Relaxed point defects in GeMg2O4 (Fd-3m)

Each is one defect in a periodic cell, named by the atoms that it adds and removes. Nearby atoms may have rearranged, and its site needn't be the most stable one. Unless it was free, the lattice is the bulk crystal's, which may come from another functional.

One O vacancy (Ge12Mg24O47), relaxed in r2SCAN:
83
Lattice="8.2478 4.1239 -4.1239 -20.6196 -16.4957 4.1239 -4.1239 8.2478 -4.1239" pbc="T T T"
Ge 1.023 9.278 -7.226
O -2.075 6.174 -6.198
Mg -0.016 6.186 -6.176
O 0.004 8.248 -6.198
Mg -2.074 8.255 -6.165
O 4.115 8.252 -6.185
Ge 3.099 7.23 -5.137
Mg -8.247 0.008 -4.158
O -12.382 -2.049 -4.095
O -10.322 0.001 -4.12
O -6.178 0.034 -4.136
O -8.219 2.075 -4.134
O -4.145 2.071 -4.145
O 0.006 2.072 -4.122
Mg 2.067 2.062 -4.118
O -6.189 4.111 -4.144
Mg -4.119 4.136 -4.119
O -2.061 4.128 -4.133
O 2.062 4.128 -4.122
Mg 4.122 4.131 -4.122
O 6.168 4.129 -4.132
O -4.141 6.178 -4.141
Mg -2.075 6.215 -4.121
O 0.001 6.186 -4.118
Mg -6.177 2.079 -4.024
Ge -7.219 -3.091 -3.094
Ge -11.35 1.03 -3.101
Ge -3.1 1.037 -3.1
Ge -15.36 -2.982 -2.988
Mg -14.43 -8.24 -2.058
O -18.57 -6.198 -2.075
Mg -16.492 -6.157 -2.075
O -14.428 -6.183 -2.056
O -10.313 -6.184 -2.065
Mg -8.242 -6.186 -2.057
Mg -18.537 -4.117 -2.074
O -16.518 -4.14 -2.071
O -12.384 -4.09 -2.054
Mg -10.302 -4.126 -2.073
O -8.246 -4.12 -2.062
O -4.095 -4.127 -2.054
Mg -2.05 -4.008 -2.05
O -10.277 -2.054 -2.063
O -6.189 -2.06 -2.065
Mg -12.272 -2.045 -2.053
Mg -4.135 -2.045 -2.075
O -2.064 -2.014 -2.064
O -12.392 -0.013 -2.065
O -8.245 0.007 -2.069
Mg -6.197 -0.002 -2.054
O -4.137 0.017 -2.075
O -0.008 0.005 -2.08
O -2.081 2.068 -2.081
O 2.076 2.075 -2.062
O -6.186 2.07 -2.029
Mg 0.004 2.062 -2.04
Ge -5.146 -5.152 -1.033
Ge -13.41 -5.143 -1.038
Ge -9.261 -1.017 -1.025
Ge -1.021 -0.996 -1.021
O -16.493 -10.299 0.006
Mg -14.412 -10.31 0.004
O -12.392 -10.312 -0.02
O -22.691 -8.264 -0.023
Mg -12.37 -8.274 0.002
O -10.302 -8.251 0.029
Mg -20.654 -8.24 0.001
O -18.565 -8.241 0.002
O -14.437 -8.24 0.006
Mg -18.548 -6.186 -0.016
O -16.49 -6.186 0.001
O -12.381 -6.176 -0.009
Mg -10.323 -6.168 -0.011
O -8.26 -6.188 0.005
O -10.323 -4.107 -0.013
Mg -8.246 -4.117 -0.002
O -6.175 -4.126 -0.002
O -4.119 -2.064 -0.012
Ge -19.59 -11.339 1.029
O -20.613 -12.364 2.059
O -16.497 -12.374 2.073
O -14.434 -10.296 2.076
Ge -17.529 -13.4 3.102
